Relaxed structures from a DFT study of the Ga vacancy at the Ga core of the 30° Shockley partial in GaAs (F-43m)

They can include metastable forms and reference structures, such as a clean host or a free molecule. Learned potentials proposed many of the starting structures, and made any amorphous part.

The defect in the dipole's cell (As288Ga287, charge +2, net moment 1 μB), relaxed in r2SCAN:
575
Lattice="21.4436 -19.6645 0.9696 20.3312 19.6645 -0.8532 0 0 16.0337" pbc="T T T"
As 12.491 9.401 -0.35
Ga 28.727 10.205 -0.288
As 17.193 6.138 -0.175
Ga 26.45 6.95 -0.181
As 19.482 9.4 -0.167
As 26.424 9.395 -0.202
Ga 14.822 10.216 -0.24
Ga 21.798 10.212 -0.157
As 14.844 12.682 -0.232
Ga 17.177 13.492 -0.156
Ga 24.108 13.48 -0.161
Ga 17.263 3.685 -0.1
Ga 24.213 3.676 -0.058
As 24.151 6.126 -0.128
Ga 19.512 6.946 -0.139
As 21.797 12.667 -0.139
As 24.13 15.934 -0.098
As 17.233 15.953 -0.09
Ga 19.569 16.782 -0.054
As 21.916 2.853 -0.039
As 12.974 -0.458 0.149
As 19.744 -0.411 0.095
As 26.703 -0.423 0.126
Ga 15.221 0.414 0.07
Ga 22.049 0.403 0.094
Ga 28.969 0.463 0.094
As 17.57 -3.68 0.221
As 24.549 -3.686 0.244
Ga 19.876 -2.863 0.198
Ga 12.991 -2.918 0.289
Ga 26.87 -2.88 0.287
As 29.288 -6.954 0.423
As 31.634 -3.627 0.444
Ga 10.73 -6.306 0.463
Ga 31.618 -6.117 0.521
As 10.758 -3.898 0.471
As 8.396 -7.022 0.588
Ga 6.096 -2.904 0.706
Ga 33.995 -2.895 0.788
As 6.13 -0.43 0.839
Ga 3.89 0.441 0.934
As 34.258 -0.417 1.061
As 41.173 -0.416 1.056
Ga 38.879 0.428 1.096
As 4.218 2.881 1.183
Ga 6.581 3.68 1.258
Ga 34.543 3.794 1.44
As 6.635 6.137 1.369
As 34.538 6.22 1.507
Ga 32.208 0.663 1.618
Ga 8.98 6.918 1.565
Ga 11.325 10.234 1.632
As 11.428 2.806 1.687
As 32.227 3.046 1.677
As 13.688 6.129 1.733
Ga 29.907 6.992 1.703
As 29.897 9.429 1.705
As 9.576 -0.623 1.757
Ga 13.744 3.672 1.81
As 27.618 6.149 1.822
Ga 16.014 6.948 1.813
As 15.994 9.407 1.78
As 22.957 9.394 1.846
Ga 18.32 10.216 1.833
Ga 25.265 10.207 1.811
As 25.258 12.656 1.827
As 18.438 2.86 1.931
Ga 27.654 3.704 1.893
As 20.678 6.128 1.877
Ga 22.988 6.942 1.873
As 18.332 12.673 1.851
Ga 20.653 13.49 1.875
As 20.701 15.946 1.942
Ga 23.019 16.775 1.933
As 25.379 2.855 1.958
Ga 20.748 3.676 1.951
Ga 21.047 -15.951 2.144
As 16.293 -0.413 2.13
As 23.241 -0.419 2.11
Ga 11.763 0.392 2.079
Ga 18.593 0.412 2.099
Ga 25.537 0.408 2.113
As 18.725 -16.779 2.164
As 21.106 -13.497 2.234
As 21.054 -3.68 2.212
Ga 16.417 -2.865 2.227
Ga 23.367 -2.871 2.228
As 30.146 -0.409 2.16
Ga 23.43 -12.682 2.253
Ga 16.519 -12.649 2.287
As 16.509 -10.205 2.322
As 23.452 -10.225 2.29
Ga 18.821 -9.394 2.284
Ga 25.778 -9.417 2.342
As 25.773 -6.956 2.325
As 18.796 -6.945 2.276
Ga 14.16 -6.153 2.349
Ga 21.109 -6.133 2.269
As 14.123 -3.701 2.308
As 28.069 -3.681 2.332
Ga 28.101 -6.148 2.405
Ga 9.553 -3.011 2.399
Ga 30.403 -2.877 2.399
As 30.446 -10.27 2.498
Ga 11.879 -9.435 2.46
As 11.864 -6.995 2.489
As 32.786 -6.952 2.56
Ga 7.233 -6.208 2.606
Ga 35.126 -6.165 2.737
As 7.248 -3.762 2.656
Ga 7.481 0.41 2.732
As 35.174 -3.697 2.799
Ga 37.526 -2.888 2.891
As 2.821 -0.425 2.942
Ga 0.541 0.426 2.983
As 37.702 -0.419 3.079
Ga 35.441 0.482 3.124
As 7.794 2.822 3.253
As 35.619 2.92 3.419
Ga 33.393 6.992 3.549
Ga 10.169 3.58 3.612
As 10.162 6.066 3.603
Ga 31.05 3.784 3.732
As 31.078 6.211 3.693
Ga 12.49 6.925 3.712
As 12.49 9.402 3.665
Ga 28.733 10.224 3.723
As 17.188 6.13 3.836
Ga 26.455 6.956 3.832
As 19.484 9.4 3.843
As 26.429 9.404 3.806
Ga 14.82 10.219 3.773
As 14.839 12.686 3.787
Ga 24.123 13.491 3.847
As 14.931 2.854 3.858
As 28.811 2.89 3.908
Ga 17.255 3.675 3.912
As 24.156 6.129 3.879
Ga 19.508 6.944 3.871
Ga 21.801 10.215 3.852
As 21.809 12.672 3.87
Ga 17.172 13.489 3.854
As 17.227 15.947 3.922
As 24.172 15.949 3.911
As 21.924 2.855 3.969
Ga 24.22 3.678 3.957
Ga 19.557 16.777 3.956
As 22.184 -16.78 4.14
As 19.789 -0.413 4.099
As 26.71 -0.422 4.146
Ga 15.065 0.41 4.1
Ga 22.087 0.407 4.104
Ga 24.515 -15.953 4.163
Ga 17.607 -15.937 4.192
Ga 19.962 -12.67 4.248
As 17.587 -3.685 4.228
Ga 19.89 -2.864 4.207
As 12.738 -0.436 4.201
Ga 28.98 0.459 4.162
As 17.646 -13.485 4.278
As 24.584 -13.499 4.259
Ga 26.917 -12.692 4.332
As 19.972 -10.216 4.286
Ga 15.355 -9.406 4.342
Ga 22.291 -9.403 4.291
As 15.332 -6.96 4.337
As 22.275 -6.948 4.281
Ga 17.638 -6.136 4.283
Ga 24.596 -6.142 4.315
As 24.549 -3.685 4.254
Ga 12.943 -2.884 4.299
Ga 26.871 -2.878 4.31
As 13.052 -10.24 4.428
As 26.948 -10.23 4.36
As 29.291 -6.948 4.436
Ga 29.281 -9.423 4.476
Ga 10.67 -6.138 4.48
Ga 31.62 -6.106 4.534
As 10.638 -3.661 4.492
As 31.64 -3.617 4.465
As 8.384 -6.994 4.599
Ga 6.164 -2.907 4.708
Ga 34.008 -2.878 4.805
As 6.4 -0.442 4.803
Ga 4.072 0.415 4.916
As 34.3 -0.42 5.11
As 41.143 -0.422 5.066
Ga 38.868 0.434 5.11
As 4.245 2.871 5.184
Ga 6.596 3.672 5.253
As 6.646 6.134 5.366
Ga 34.551 3.776 5.488
As 34.543 6.21 5.535
Ga 8.986 6.922 5.567
Ga 11.323 10.25 5.642
As 11.388 2.784 5.718
As 32.237 3.039 5.725
As 13.677 6.112 5.746
Ga 29.907 6.986 5.72
As 29.897 9.426 5.711
Ga 32.263 0.646 5.772
Ga 13.726 3.648 5.827
As 27.617 6.146 5.831
Ga 16.007 6.94 5.822
As 15.992 9.401 5.789
Ga 18.318 10.215 5.842
Ga 25.262 10.205 5.819
As 25.252 12.652 5.841
As 18.442 2.86 5.936
Ga 27.661 3.699 5.926
As 20.679 6.127 5.884
Ga 22.988 6.941 5.88
As 22.955 9.392 5.854
As 18.332 12.674 5.86
Ga 20.654 13.491 5.88
As 20.703 15.948 5.945
Ga 23.022 16.783 5.931
As 25.383 2.854 5.971
Ga 20.75 3.676 5.956
As 16.311 -0.419 6.076
As 23.256 -0.414 6.132
Ga 18.603 0.411 6.068
As 18.724 -16.776 6.179
Ga 21.042 -15.947 6.155
As 21.106 -13.494 6.244
As 21.056 -3.678 6.225
Ga 16.416 -2.87 6.219
Ga 23.369 -2.867 6.241
As 30.158 -0.394 6.211
Ga 25.564 0.407 6.152
Ga 23.427 -12.674 6.263
Ga 16.518 -12.65 6.304
As 16.51 -10.205 6.338
As 23.453 -10.219 6.299
Ga 18.822 -9.394 6.297
As 25.775 -6.951 6.335
As 18.797 -6.943 6.29
Ga 14.164 -6.158 6.342
Ga 21.11 -6.131 6.281
As 14.123 -3.707 6.285
As 28.074 -3.672 6.346
Ga 11.631 0.383 6.274
Ga 11.876 -9.438 6.43
Ga 25.779 -9.411 6.353
As 11.866 -7 6.429
Ga 28.101 -6.136 6.416
Ga 30.411 -2.858 6.428
As 30.448 -10.264 6.505
As 32.782 -6.933 6.577
Ga 7.225 -6.215 6.628
Ga 9.523 -3.008 6.615
As 7.224 -3.775 6.704
Ga 35.119 -6.139 6.753
As 35.163 -3.673 6.83
Ga 37.523 -2.886 6.902
As 2.844 -0.414 6.89
Ga 7.348 0.43 6.931
Ga 0.55 0.425 6.955
As 37.743 -0.428 7.093
As 9.517 -0.616 7.247
Ga 35.469 0.4 7.245
As 7.759 2.849 7.281
As 35.638 2.882 7.445
Ga 10.149 3.599 7.634
As 10.155 6.078 7.613
Ga 33.375 7.02 7.557
As 31.076 6.206 7.707
Ga 12.488 6.929 7.719
As 12.491 9.405 7.669
Ga 28.724 10.212 7.73
Ga 31.085 3.763 7.809
As 17.194 6.136 7.843
Ga 26.45 6.951 7.839
As 26.422 9.397 7.814
Ga 14.822 10.223 7.78
As 14.843 12.69 7.79
As 14.951 2.852 7.865
As 28.828 2.877 7.916
Ga 17.263 3.684 7.916
As 24.15 6.125 7.887
Ga 19.513 6.946 7.878
As 19.484 9.4 7.851
Ga 21.799 10.212 7.86
As 21.798 12.667 7.88
Ga 17.176 13.497 7.864
Ga 24.109 13.481 7.856
As 24.131 15.934 7.921
As 17.231 15.955 7.934
As 21.916 2.853 7.976
Ga 24.214 3.674 7.964
Ga 19.566 16.781 7.966
As 22.189 -16.781 8.143
As 19.745 -0.412 8.107
Ga 15.22 0.413 8.085
Ga 22.05 0.402 8.104
Ga 24.522 -15.956 8.163
Ga 17.596 -15.94 8.207
As 17.57 -3.68 8.237
Ga 19.876 -2.863 8.213
As 12.972 -0.457 8.165
As 26.776 -0.4 8.169
As 17.652 -13.489 8.288
As 24.588 -13.501 8.26
Ga 19.964 -12.67 8.259
Ga 26.923 -12.699 8.335
As 19.976 -10.216 8.295
Ga 22.293 -9.401 8.302
As 15.318 -6.95 8.348
As 22.28 -6.947 8.29
Ga 17.627 -6.132 8.292
Ga 24.6 -6.134 8.325
As 24.556 -3.678 8.261
Ga 12.989 -2.918 8.305
Ga 26.875 -2.854 8.322
Ga 29.096 0.446 8.303
As 13.031 -10.202 8.436
As 26.952 -10.233 8.367
Ga 15.344 -9.399 8.35
As 29.293 -6.94 8.444
Ga 29.283 -9.418 8.484
Ga 10.729 -6.303 8.479
Ga 31.612 -6.063 8.546
As 10.757 -3.894 8.487
As 31.645 -3.575 8.49
As 8.394 -7.016 8.605
Ga 6.096 -2.902 8.723
Ga 33.995 -2.689 8.788
As 6.132 -0.429 8.859
As 33.926 -0.207 8.994
Ga 3.893 0.442 8.956
As 41.185 -0.418 9.081
Ga 38.89 0.417 9.126
As 4.219 2.883 9.202
Ga 6.582 3.682 9.276
As 6.637 6.14 9.386
Ga 34.46 3.749 9.459
As 34.524 6.196 9.524
Ga 8.982 6.922 9.581
Ga 11.325 10.248 9.646
As 11.429 2.805 9.704
As 32.236 2.797 9.687
As 13.689 6.128 9.748
Ga 29.903 7 9.717
As 29.893 9.437 9.72
As 9.577 -0.622 9.775
Ga 13.745 3.671 9.826
As 27.615 6.149 9.836
Ga 16.015 6.948 9.829
As 15.996 9.407 9.796
Ga 25.264 10.209 9.827
As 25.258 12.657 9.844
As 18.437 2.859 9.947
Ga 27.664 3.699 9.909
As 20.678 6.127 9.893
Ga 22.988 6.942 9.888
As 22.957 9.394 9.862
Ga 18.321 10.217 9.85
As 18.332 12.675 9.869
Ga 20.653 13.49 9.893
As 25.38 2.855 9.973
Ga 20.747 3.675 9.965
As 20.7 15.946 9.96
Ga 23.018 16.775 9.952
As 16.291 -0.413 10.145
As 23.23 -0.42 10.119
Ga 11.764 0.391 10.098
Ga 18.592 0.411 10.111
Ga 25.527 0.401 10.113
As 18.733 -16.784 10.184
Ga 21.047 -15.952 10.164
As 21.05 -3.683 10.227
Ga 16.416 -2.866 10.242
Ga 23.363 -2.872 10.241
As 21.111 -13.497 10.252
Ga 16.505 -12.666 10.304
Ga 23.433 -12.679 10.27
As 16.502 -10.216 10.339
As 23.457 -10.221 10.307
Ga 18.816 -9.401 10.301
As 18.792 -6.949 10.293
As 25.782 -6.944 10.342
Ga 21.106 -6.136 10.285
As 14.122 -3.701 10.324
As 28.096 -3.645 10.345
As 30.481 -0.206 10.254
Ga 25.783 -9.407 10.358
Ga 14.16 -6.153 10.365
Ga 28.11 -6.114 10.419
Ga 9.554 -3.01 10.419
Ga 30.394 -2.677 10.4
As 30.448 -10.264 10.514
Ga 11.875 -9.432 10.476
As 11.863 -6.992 10.505
As 32.784 -6.936 10.569
Ga 7.231 -6.204 10.623
Ga 35.113 -6.118 10.736
As 7.248 -3.76 10.674
As 35.154 -3.641 10.781
Ga 7.482 0.41 10.753
Ga 37.507 -2.862 10.901
As 2.82 -0.425 10.964
Ga 0.538 0.424 11.007
Ga 35.314 0.461 10.955
As 37.63 -0.396 11.069
As 7.795 2.822 11.27
As 35.614 2.895 11.411
Ga 33.376 6.988 11.548
Ga 10.171 3.58 11.629
Ga 31.068 3.74 11.619
As 10.163 6.066 11.618
As 31.07 6.188 11.686
Ga 12.492 6.925 11.726
As 12.491 9.402 11.674
Ga 28.731 10.229 11.739
Ga 26.453 6.959 11.841
As 26.427 9.407 11.823
Ga 14.819 10.228 11.781
As 14.834 12.699 11.782
As 14.931 2.854 11.875
As 28.812 2.867 11.911
Ga 17.256 3.674 11.929
As 17.189 6.129 11.852
As 24.155 6.129 11.895
Ga 19.509 6.943 11.888
As 19.484 9.399 11.859
Ga 21.802 10.214 11.869
As 21.809 12.671 11.888
Ga 17.168 13.498 11.867
Ga 24.123 13.49 11.865
As 24.172 15.948 11.928
As 17.219 15.959 11.928
Ga 28.949 0.392 12.011
As 21.92 2.855 11.984
Ga 24.216 3.677 11.962
Ga 19.55 16.781 11.971
As 19.78 -0.415 12.113
Ga 15.067 0.41 12.117
Ga 22.074 0.406 12.11
As 22.185 -16.782 12.159
Ga 24.516 -15.953 12.182
Ga 17.588 -15.946 12.199
As 17.584 -3.688 12.244
Ga 19.887 -2.867 12.222
As 12.74 -0.436 12.22
As 26.666 -0.424 12.154
As 17.643 -13.493 12.29
As 24.585 -13.499 12.277
Ga 19.957 -12.673 12.263
Ga 26.917 -12.69 12.348
As 19.969 -10.219 12.302
Ga 22.288 -9.407 12.307
As 22.271 -6.952 12.298
Ga 17.635 -6.139 12.299
Ga 24.592 -6.145 12.329
As 24.541 -3.691 12.268
Ga 12.944 -2.884 12.317
Ga 26.858 -2.873 12.303
As 13.047 -10.242 12.441
As 26.949 -10.228 12.376
Ga 15.351 -9.41 12.356
As 15.33 -6.963 12.353
As 29.292 -6.943 12.447
As 31.63 -3.6 12.445
Ga 29.282 -9.418 12.49
Ga 10.67 -6.138 12.497
Ga 31.616 -6.087 12.539
As 10.639 -3.66 12.511
As 8.383 -6.99 12.616
Ga 6.164 -2.907 12.727
Ga 33.988 -2.869 12.803
As 6.401 -0.442 12.823
Ga 4.072 0.414 12.934
As 34.26 -0.398 13.051
As 41.109 -0.417 13.08
Ga 38.818 0.43 13.097
As 4.245 2.87 13.201
Ga 6.596 3.671 13.27
Ga 34.532 3.777 13.444
As 6.645 6.133 13.382
Ga 32.171 0.647 13.534
As 34.533 6.209 13.535
Ga 8.985 6.92 13.582
As 11.389 2.783 13.735
As 32.214 3.033 13.67
Ga 29.905 6.983 13.707
As 29.896 9.424 13.72
Ga 11.325 10.241 13.653
Ga 13.726 3.648 13.844
As 13.677 6.112 13.761
As 27.614 6.149 13.842
Ga 16.006 6.941 13.836
As 15.99 9.404 13.799
Ga 25.262 10.204 13.836
Ga 27.653 3.702 13.889
As 20.68 6.127 13.901
Ga 22.988 6.94 13.895
As 22.956 9.391 13.871
Ga 18.317 10.216 13.856
As 18.329 12.676 13.871
As 25.253 12.651 13.859
Ga 20.652 13.492 13.895
Ga 23.021 16.783 13.946
As 18.442 2.859 13.954
As 25.374 2.858 13.982
Ga 20.75 3.675 13.972
As 20.701 15.95 13.957
As 16.312 -0.419 14.095
As 23.224 -0.419 14.145
As 30.118 -0.414 14.143
Ga 18.604 0.411 14.087
Ga 25.517 0.41 14.134
As 18.716 -16.781 14.186
Ga 21.037 -15.95 14.17
As 21.051 -3.682 14.242
Ga 16.417 -2.871 14.236
As 21.102 -13.497 14.258
Ga 16.512 -12.654 14.31
Ga 23.424 -12.677 14.279
As 23.45 -10.222 14.315
Ga 18.818 -9.397 14.312
As 25.772 -6.955 14.35
As 18.793 -6.946 14.307
Ga 21.107 -6.135 14.296
As 14.123 -3.708 14.303
As 28.069 -3.679 14.347
Ga 23.363 -2.872 14.253
Ga 11.633 0.382 14.293
As 16.506 -10.209 14.353
Ga 11.876 -9.439 14.444
Ga 25.777 -9.415 14.368
As 11.866 -7.001 14.445
Ga 14.164 -6.159 14.358
Ga 28.099 -6.143 14.426
Ga 30.404 -2.864 14.404
As 30.448 -10.267 14.518
As 32.784 -6.945 14.576
Ga 7.226 -6.217 14.647
Ga 9.524 -3.01 14.636
As 7.225 -3.777 14.721
Ga 35.122 -6.157 14.757
As 35.17 -3.689 14.815
Ga 37.522 -2.886 14.915
As 2.834 -0.413 14.903
Ga 7.349 0.43 14.95
Ga 0.536 0.426 14.962
As 37.693 -0.419 15.107
Ga 35.432 0.476 15.104
As 9.517 -0.617 15.265
As 7.759 2.849 15.297
As 35.615 2.913 15.429
As 10.154 6.077 15.629
Ga 33.383 7.021 15.56
Ga 10.149 3.598 15.651
Ga 31.04 3.794 15.705
As 31.074 6.221 15.706
Ga 12.487 6.926 15.735
As 14.952 2.852 15.883
As 28.804 2.896 15.916
As 22.185 -16.783 16.157
Ga 24.52 -15.958 16.18
Ga 17.602 -15.94 16.211
As 17.644 -13.489 16.299
As 24.585 -13.503 16.276
Ga 19.96 -12.672 16.273
As 19.973 -10.219 16.311
Ga 22.29 -9.405 16.317
As 22.276 -6.951 16.307
Ga 17.627 -6.132 16.309
Ga 24.596 -6.143 16.339
Ga 26.921 -12.703 16.351
As 26.948 -10.239 16.383
Ga 15.345 -9.398 16.365
As 15.318 -6.95 16.365
As 13.032 -10.203 16.451
Ga 29.281 -9.43 16.499
